Relaxed surfaces of CaNi2Rh3 (P6/mmm)

Miller indices refer to the conventional cell with roughly a = 5.2 Å, c = 4.0 Å. A slab's termination, or an adsorbate's site, needn't be the most stable one. Unless it was free, the lattice is the bulk crystal's, which may come from another functional.

A (10-10) slab (3 Ca, 6 Ni and 9 Rh atoms), relaxed in r2SCAN with the first 6 atoms held:
18
Lattice="3.9744 0 0 0 5.1916 0 0 0 27.0095" pbc="T T F"
Ni 0 0 12.006
Rh 1.987 1.298 12.755
Rh 1.987 3.894 12.755
Ni 0 2.596 13.505
Ca 0 0 15.003
Rh 1.987 2.596 15.003
Ni 0 2.596 7.782
Rh 1.987 1.324 8.33
Rh 1.987 3.867 8.33
Ni 0 0 8.888
Rh 1.987 0 10.491
Ca 0 2.596 10.553
Ni 0 2.596 16.464
Rh 1.987 1.283 17.234
Rh 1.987 3.909 17.234
Ni 0 0 18.016
Ca 0 2.596 19.302
Rh 1.987 0 19.473

A (11-21) slab (10 Ca, 20 Ni and 30 Rh atoms), relaxed in r2SCAN with the first 14 atoms held:
60
Lattice="6.5383 0 0 -0.7096 13.0572 0 0 0 25.8866" pbc="T T F"
Rh 4.655 1.784 11.857
Rh 4.3 8.313 11.857
Rh 2.593 0.64 12.943
Ni 0.355 1.728 12.943
Ca 2.416 3.904 12.943
Rh 5.685 3.904 12.943
Ni 4.477 6.081 12.943
Rh 2.239 7.169 12.943
Ni 0 8.257 12.943
Ca 2.061 10.433 12.943
Rh 5.33 10.433 12.943
Ni 4.122 12.609 12.943
Rh 0.177 6.025 14.03
Rh -0.177 12.553 14.03
Rh -0.577 12.925 7.662
Ni 0.053 4.247 8.642
Ni 1.947 6.227 8.609
Ni -0.235 10.707 8.585
Ni 1.644 12.729 8.619
Rh 1.119 1.877 8.681
Ca 4.489 1.914 8.664
Rh 4.376 5.179 8.662
Rh 0.918 8.391 8.681
Ca 4.188 8.444 8.696
Rh 4.023 11.827 8.694
Rh 2.305 4.016 9.556
Rh 1.983 10.503 9.584
Rh 0.15 2.94 10.744
Rh 3.273 6.225 10.714
Rh -0.19 9.431 10.738
Ni 2.409 1.826 10.769
Ni 4.466 4.029 10.809
Ca 0.032 6.163 10.836
Ni 2.055 8.369 10.827
Ni 4.147 10.548 10.784
Ca -0.322 12.688 10.805
Rh 2.918 12.727 10.768
Ca 4.8 1.646 15.051
Ni 0.366 3.78 15.078
Rh 4.682 4.869 15.143
Ni 2.423 5.982 15.117
Rh 1.204 8.138 15.119
Ca 4.444 8.178 15.081
Ni -0.025 10.318 15.102
Rh 4.313 11.435 15.148
Ni 2.067 12.497 15.06
Rh 1.559 1.583 15.173
Rh 2.526 3.793 16.331
Rh 2.14 10.363 16.303
Rh 0.456 2.629 17.224
Ni 4.779 3.561 17.245
Ca 0.343 5.895 17.222
Rh 3.713 5.931 17.206
Rh 0.099 9.039 17.193
Ca -0.066 12.422 17.19
Rh 3.204 12.475 17.205
Ni 2.885 1.582 17.277
Ni 2.478 8.137 17.267
Ni 4.357 10.159 17.302
Rh 4.7 7.941 18.225

A (20-21) slab (12 Ca, 24 Ni and 36 Rh atoms), relaxed in r2SCAN with the first 26 atoms held:
72
Lattice="9.4941 0 0 -2.8389 9.9875 0 0 0 26.7602" pbc="T T F"
Ca 6.655 1.892 11.423
Ca 5.236 6.885 11.423
Ni 1.908 0.542 12.076
Ni 0.489 5.536 12.076
Rh 3.572 2.365 12.402
Rh 2.862 4.861 12.402
Rh 7.609 4.861 12.402
Rh 2.153 7.358 12.402
Rh 1.443 9.855 12.402
Rh 6.19 9.855 12.402
Ni 5.236 4.187 12.728
Ni 3.816 9.181 12.728
Ca 0.489 2.838 13.38
Ca -0.931 7.831 13.38
Ni 5.236 1.488 14.032
Ni 3.816 6.482 14.032
Rh 2.862 0.814 14.358
Rh 7.609 0.814 14.358
Rh 6.9 3.31 14.358
Rh 1.443 5.807 14.358
Rh 6.19 5.807 14.358
Rh 5.48 8.304 14.358
Ni 0.489 0.139 14.685
Ni -0.931 5.133 14.685
Ca 3.816 3.783 15.337
Ca 2.397 8.777 15.337
Ca 6.568 9.959 7.786
Ni 1.882 8.634 8.265
Ni 3.216 3.605 8.363
Rh 5.593 2.905 8.518
Rh 0.91 2.98 8.523
Rh 4.869 5.464 8.525
Rh -0.432 7.962 8.55
Rh 6.366 0.504 8.57
Rh 4.272 7.914 8.577
Ni 7.963 2.405 8.877
Ni 6.644 7.131 8.853
Ca 3.36 0.937 9.523
Ca 1.924 5.96 9.515
Ni 6.754 4.609 9.904
Ni 5.196 9.586 10.169
Rh 0.224 1.417 10.431
Rh -1.92 8.893 10.424
Rh -0.43 3.919 10.466
Rh 4.345 3.934 10.492
Rh -1.147 6.419 10.453
Rh 2.847 8.903 10.459
Ni 1.959 3.229 10.726
Ni 0.472 8.261 10.797
Ni 8.58 2.407 15.963
Ni 7.093 7.44 16.034
Rh 1.478 1.776 16.336
Rh 6.205 1.766 16.301
Rh 0.705 4.25 16.308
Rh -0.012 6.75 16.294
Rh 4.707 6.735 16.269
Rh -0.666 9.251 16.33
Ni 3.856 1.083 16.592
Ni 2.298 6.06 16.856
Ca 7.128 4.709 17.245
Ca 5.692 9.731 17.237
Ni 2.408 3.537 17.908
Ni 1.089 8.263 17.883
Rh 5.524 0.178 18.19
Rh -0.01 2.707 18.21
Rh 4.78 2.754 18.183
Rh 4.183 5.205 18.235
Rh -1.352 7.689 18.237
Rh 3.459 7.764 18.242
Ni 5.836 7.064 18.397
Ni 7.17 2.035 18.496
Ca 2.484 0.71 18.974

A (10-11) slab (5 Ca, 10 Ni and 15 Rh atoms), relaxed in r2SCAN with the first 11 atoms held:
30
Lattice="5.1916 0 0 2.5958 6.0009 0 0 0 28.9163" pbc="T T F"
Rh 2.596 3.948 11.977
Ni 5.192 0.387 12.473
Rh 1.298 2.264 13.466
Rh 3.894 2.264 13.466
Ca 5.192 5.265 13.466
Ni 2.596 4.142 14.458
Rh 5.192 0.58 14.954
Ni 5.192 3.019 15.451
Ca 2.596 1.896 16.443
Rh 3.894 4.896 16.443
Rh 6.489 4.896 16.443
Rh 3.911 2.985 7.573
Rh 6.472 2.985 7.573
Ca 5.192 0.081 7.689
Ni 5.192 4.775 8.573
Rh 2.596 1.289 8.961
Ni 2.596 3.766 9.491
Ca 5.192 2.629 10.51
Rh 3.895 5.637 10.49
Rh 6.488 5.637 10.49
Ni 2.596 1.538 11.439
Ni 5.192 0.805 17.412
Rh 5.192 3.236 18.007
Ni 5.192 5.682 18.358
Rh 1.267 1.479 19.441
Rh 3.924 1.479 19.441
Ca 2.596 4.49 19.367
Ni 5.192 3.304 20.541
Rh 5.192 5.69 20.751
Ni 2.596 2.124 21.302

A (30-31) slab (16 Ca, 32 Ni and 48 Rh atoms), relaxed in r2SCAN with the first 26 atoms held:
96
Lattice="10.3832 0 0 2.5958 12.7428 0 0 0 26.2384" pbc="T T F"
Rh 5.192 0.273 11.717
Rh 10.383 0.273 11.717
Ca 2.596 2.133 12.418
Ca 7.787 2.133 12.418
Ni 5.192 6.38 12.418
Ni 10.383 6.38 12.418
Rh 3.894 8.504 12.418
Rh 6.489 8.504 12.418
Rh 9.085 8.504 12.418
Rh 11.681 8.504 12.418
Ni 2.596 10.628 12.418
Ni 7.787 10.628 12.418
Rh 5.192 3.992 13.119
Rh 10.383 3.992 13.119
Ni 5.192 1.604 13.82
Ni 10.383 1.604 13.82
Ca 2.596 5.851 13.82
Ca 7.787 5.851 13.82
Ni 5.192 10.099 13.82
Ni 10.383 10.099 13.82
Rh 3.894 12.223 13.82
Rh 6.489 12.223 13.82
Rh 9.085 12.223 13.82
Rh 11.681 12.223 13.82
Rh 5.192 7.711 14.521
Rh 10.383 7.711 14.521
Rh 2.595 1.793 7.626
Rh 3.938 10.039 8.286
Rh 6.454 10.031 8.281
Rh 9.12 9.966 8.277
Rh 11.637 9.972 8.283
Ni 5.189 12.178 8.271
Ca 5.172 3.665 8.384
Ca 10.404 3.658 8.384
Ni 2.615 7.927 8.378
Ni 7.767 7.914 8.355
Ni 10.382 12.084 8.545
Rh 2.598 5.616 8.882
Rh 7.786 5.613 8.916
Ni 2.537 11.775 9.364
Ni 7.847 11.762 9.379
Rh 1.28 1.076 9.635
Rh 3.914 1.071 9.63
Ni 2.6 3.205 9.604
Ni 7.786 3.193 9.62
Rh 6.532 1.109 9.707
Rh 9.039 1.111 9.71
Ca 5.196 7.528 9.667
Ca 10.379 7.502 9.665
Rh 2.599 9.391 10.341
Rh 7.785 9.358 10.345
Rh 1.31 4.824 10.976
Rh 3.883 4.823 10.977
Rh 6.485 4.798 10.982
Rh 9.088 4.8 10.98
Ni 7.785 6.937 10.988
Ni 2.597 6.964 10.955
Ca 5.193 11.195 10.995
Ni 5.151 2.675 11.058
Ni 10.424 2.678 11.059
Ca 10.382 11.132 11.066
Ni 5.151 5.306 15.18
Ni 10.424 5.309 15.18
Ca 2.594 9.532 15.244
Ca 7.789 9.595 15.172
Ni 2.594 1.02 15.284
Ni 7.79 1.047 15.251
Rh 1.309 3.161 15.261
Rh 3.882 3.16 15.263
Rh 6.487 3.184 15.258
Rh 9.09 3.185 15.256
Rh 5.189 11.336 15.897
Rh 10.385 11.369 15.894
Rh 6.536 6.873 16.528
Rh 9.042 6.875 16.531
Ca 5.196 0.482 16.573
Ca 10.379 0.456 16.571
Ni 2.592 4.779 16.635
Ni 7.789 4.791 16.619
Rh 3.912 6.908 16.603
Rh 11.661 6.913 16.608
Ni 5.251 8.952 16.874
Ni 10.324 8.965 16.859
Rh 7.789 2.371 17.323
Rh 2.594 2.367 17.356
Ni 7.788 8.642 17.693
Ni 2.576 0.057 17.86
Ni 7.807 0.07 17.883
Ca 5.171 4.326 17.854
Ca 10.403 4.319 17.854
Ni 2.598 8.548 17.968
Rh 3.849 10.687 17.952
Rh 11.716 10.695 17.957
Rh 6.534 10.755 17.955
Rh 9.051 10.761 17.961
Rh 2.596 6.191 18.612

A (11-20) slab (5 Ca, 10 Ni and 15 Rh atoms), relaxed in r2SCAN with the first 12 atoms held:
30
Lattice="3.9744 0 0 0 8.9921 0 0 0 26.7011" pbc="T T F"
Rh 1.987 2.248 11.404
Rh 1.987 6.744 11.404
Ca 0 0 12.702
Ni 0 2.997 12.702
Rh 1.987 4.496 12.702
Ni 0 5.995 12.702
Rh 1.987 2.248 13.999
Rh 1.987 6.744 13.999
Rh 1.987 0 15.297
Ni 0 1.499 15.297
Ca 0 4.496 15.297
Ni 0 7.493 15.297
Ca 0 0 7.728
Ni 0 3.132 7.686
Rh 1.987 4.496 7.671
Ni 0 5.861 7.686
Rh 1.987 2.307 8.841
Rh 1.987 6.685 8.841
Rh 1.987 0 10.052
Ni 0 1.505 10.144
Ni 0 7.487 10.144
Ca 0 4.496 10.189
Rh 1.987 2.209 16.624
Rh 1.987 6.783 16.624
Rh 1.987 4.496 17.842
Ca 0 0 17.896
Ni 0 3.028 17.95
Ni 0 5.965 17.95
Rh 1.987 2.321 19.143
Rh 1.987 6.671 19.143

A (21-31) slab (14 Ca, 28 Ni and 42 Rh atoms), relaxed in r2SCAN with the first 30 atoms held:
84
Lattice="9.4941 0 0 -3.8163 12.5072 0 0 0 25.9576" pbc="T T F"
Ca 1.908 0.211 11.416
Rh 0.954 3.338 11.416
Rh 5.701 3.338 11.416
Ca 0 6.465 11.416
Rh -0.954 9.592 11.416
Rh 3.793 9.592 11.416
Ni 8.075 3.877 11.937
Ni 6.166 10.13 11.937
Rh 6.411 5.71 12.198
Rh 4.503 11.963 12.198
Ni 6.655 1.289 12.458
Ni 4.747 7.542 12.458
Rh -0.465 1.827 12.979
Rh 4.282 1.827 12.979
Ca 3.328 4.954 12.979
Rh -2.374 8.081 12.979
Rh 2.374 8.081 12.979
Ca 1.419 11.208 12.979
Ni 1.908 2.366 13.5
Ni 0 8.62 13.5
Rh 0.244 4.199 13.76
Rh -1.664 10.453 13.76
Ni -1.419 6.032 14.02
Ni -3.328 12.285 14.02
Rh 2.862 0.317 14.541
Rh 7.609 0.317 14.541
Ca 6.655 3.444 14.541
Rh 0.954 6.571 14.541
Rh 5.701 6.571 14.541
Ca 4.747 9.697 14.541
Rh 5.902 10.454 7.543
Ni 6.096 5.901 8.023
Ni 4.143 12.02 7.977
Rh 5.688 0.063 8.308
Rh 3.812 6.355 8.334
Rh 0.904 0.199 8.406
Ca 4.715 3.226 8.446
Rh -1.057 6.426 8.363
Ca 2.871 9.41 8.407
Ni 3.261 0.552 8.848
Ni 1.356 6.72 8.797
Rh 1.599 2.427 9.168
Rh -0.255 8.619 9.174
Ni -1.787 10.624 9.196
Ni 0.103 4.462 9.296
Rh 0.535 11.045 9.797
Ca 8.125 1.756 9.877
Rh 2.462 4.824 9.874
Rh 7.201 4.878 9.879
Ca 6.205 8.059 9.858
Rh 5.288 11.059 9.902
Ni 2.905 11.674 10.338
Ni 4.806 5.454 10.38
Rh 5.011 0.977 10.598
Rh 3.07 7.234 10.603
Ni 3.316 2.748 10.906
Ni 1.425 9.038 10.921
Ni 3.322 7.124 15.036
Ni 5.248 0.907 15.052
Rh 3.553 2.678 15.359
Rh 1.677 8.928 15.354
Ni 1.842 4.489 15.619
Ni -0.059 10.708 15.577
Ca 0.438 1.899 16.081
Rh -0.54 5.103 16.055
Ca -1.458 8.104 16.1
Rh -2.454 11.284 16.079
Rh 2.285 11.338 16.084
Rh 4.212 5.118 16.16
Ni 4.644 11.7 16.662
Rh 6.965 1.228 16.789
Ni 6.534 5.539 16.761
Rh 5.002 7.544 16.783
Ni 5.302 3.103 17.11
Ni 3.391 9.442 17.161
Ca 3.849 0.429 17.512
Rh 7.659 3.456 17.551
Rh 2.875 3.592 17.649
Ca 1.876 6.752 17.55
Rh 5.804 9.736 17.595
Rh 0.935 9.807 17.624
Ni -1.349 10.261 17.935
Ni 0.604 4.142 17.981
Rh -1.155 5.709 18.414

A (21-32) slab (8 Ca, 16 Ni and 24 Rh atoms), relaxed in r2SCAN with the first 19 atoms held:
48
Lattice="6.5383 0 0 1.7063 10.9861 0 0 0 24.9216" pbc="T T F"
Ni 1.706 6.079 10.524
Ca 3.767 8.213 10.954
Rh 7.037 8.213 10.954
Ni 5.829 10.346 11.385
Rh 1.884 0.426 11.6
Rh 6.006 5.919 11.6
Ni 6.183 1.493 11.815
Ca 1.706 3.626 12.246
Rh 4.975 3.626 12.246
Ni 3.767 5.759 12.676
Rh 3.945 1.333 12.891
Rh 1.529 6.826 12.891
Ni 5.829 7.893 13.107
Rh 4.621 10.026 13.537
Ca 7.89 10.026 13.537
Ni 1.706 1.173 13.968
Rh 6.006 2.239 14.183
Rh 3.59 7.732 14.183
Ni 3.767 3.306 14.398
Ni 2.055 2.228 7.64
Rh 4.007 8.611 7.845
Rh 6.272 3.243 7.86
Ni 4.061 4.152 7.964
Ca 6.175 6.415 8.441
Rh 2.993 6.457 8.459
Ni 1.773 8.621 8.816
Rh 1.824 4.209 8.932
Rh 5.942 9.497 9.084
Ni 3.668 10.646 9.108
Rh 0.847 1.782 9.647
Ca 4.091 1.802 9.724
Ni 6.197 3.937 10.153
Rh 3.969 4.997 10.283
Rh 8.014 10.565 10.254
Ca 5.853 5.438 14.74
Rh 2.543 5.435 14.851
Ni 1.354 7.595 15.21
Rh 5.64 8.66 15.49
Rh 1.6 3.082 15.62
Ni 3.338 9.73 15.623
Rh 0.387 0.829 16.073
Ca 3.805 0.789 16.065
Ni 5.862 3.139 16.495
Rh 3.656 4.056 16.708
Rh 7.739 9.537 16.686
Ni 1.212 5.122 16.887
Ca 3.522 7.189 17.161
Rh 6.792 7.254 17.32

A (21-30) slab (14 Ca, 28 Ni and 42 Rh atoms), relaxed in r2SCAN with the first 32 atoms held:
84
Lattice="7.9489 0 0 0 13.7356 0 0 0 26.9154" pbc="T T F"
Ni 0 11.773 11.475
Ni 3.974 11.773 11.475
Rh 1.987 3.434 11.758
Rh 5.962 3.434 11.758
Rh 1.987 10.302 11.758
Rh 5.962 10.302 11.758
Ni 0 8.83 12.042
Ni 3.974 8.83 12.042
Ca 0 5.887 12.608
Ca 3.974 5.887 12.608
Rh 1.987 12.755 12.608
Rh 5.962 12.755 12.608
Ni 0 2.943 13.174
Ni 3.974 2.943 13.174
Rh 1.987 1.472 13.458
Rh 5.962 1.472 13.458
Rh 1.987 8.339 13.458
Rh 5.962 8.339 13.458
Ni 0 0 13.741
Ni 3.974 0 13.741
Rh 1.987 3.924 14.307
Rh 5.962 3.924 14.307
Ca 0 10.792 14.307
Ca 3.974 10.792 14.307
Ni 0 7.849 14.874
Ni 3.974 7.849 14.874
Rh 1.987 6.377 15.157
Rh 5.962 6.377 15.157
Rh 1.987 13.245 15.157
Rh 5.962 13.245 15.157
Ni 0 4.906 15.44
Ni 3.974 4.906 15.44
Rh 1.969 11.926 7.588
Ca 7.919 4.777 7.802
Ni 0.008 1.632 8.171
Ni 3.982 2.117 8.448
Rh 6.016 7.33 8.387
Rh 1.93 7.36 8.394
Rh 2.127 0.549 8.475
Rh 5.861 0.474 8.481
Ni 7.946 12.898 8.644
Ni 3.987 12.696 8.673
Rh 6.129 2.824 9.304
Rh 1.834 2.898 9.27
Ca 0.045 9.839 9.25
Ca 3.907 9.795 9.261
Ni 3.975 6.816 9.642
Ni 7.946 6.897 9.796
Ni 3.975 3.882 10.138
Rh 1.997 5.415 10.058
Rh 5.951 5.391 10.051
Rh 1.974 12.265 10.081
Rh 5.97 12.298 10.05
Ni 0.004 4.007 10.478
Rh 2.018 7.856 10.885
Rh 5.927 7.873 10.861
Ca 0.029 0.969 10.96
Ca 3.969 0.962 10.973
Ca 7.944 1.981 15.942
Ca 4.004 1.974 15.956
Rh 5.993 8.823 16.031
Rh 1.953 8.806 16.054
Ni 3.978 12.672 16.437
Rh 5.949 4.414 16.834
Ni 0 12.797 16.778
Rh 1.996 4.381 16.865
Rh 1.977 11.288 16.865
Rh 5.972 11.264 16.858
Ni 3.972 9.782 17.119
Ni 0 9.863 17.274
Rh 5.808 0.045 17.645
Rh 2.154 0.119 17.612
Ca 4.02 6.84 17.665
Ca 7.882 6.884 17.654
Ni 0.012 3.983 18.242
Ni 3.972 3.781 18.271
Rh 6.101 2.395 18.441
Rh 1.887 2.47 18.435
Ni 0.007 0.826 18.468
Rh 2.042 9.349 18.529
Rh 5.904 9.319 18.522
Ni 3.982 1.311 18.744
Ca 3.945 11.902 19.113
Rh 5.943 4.753 19.328
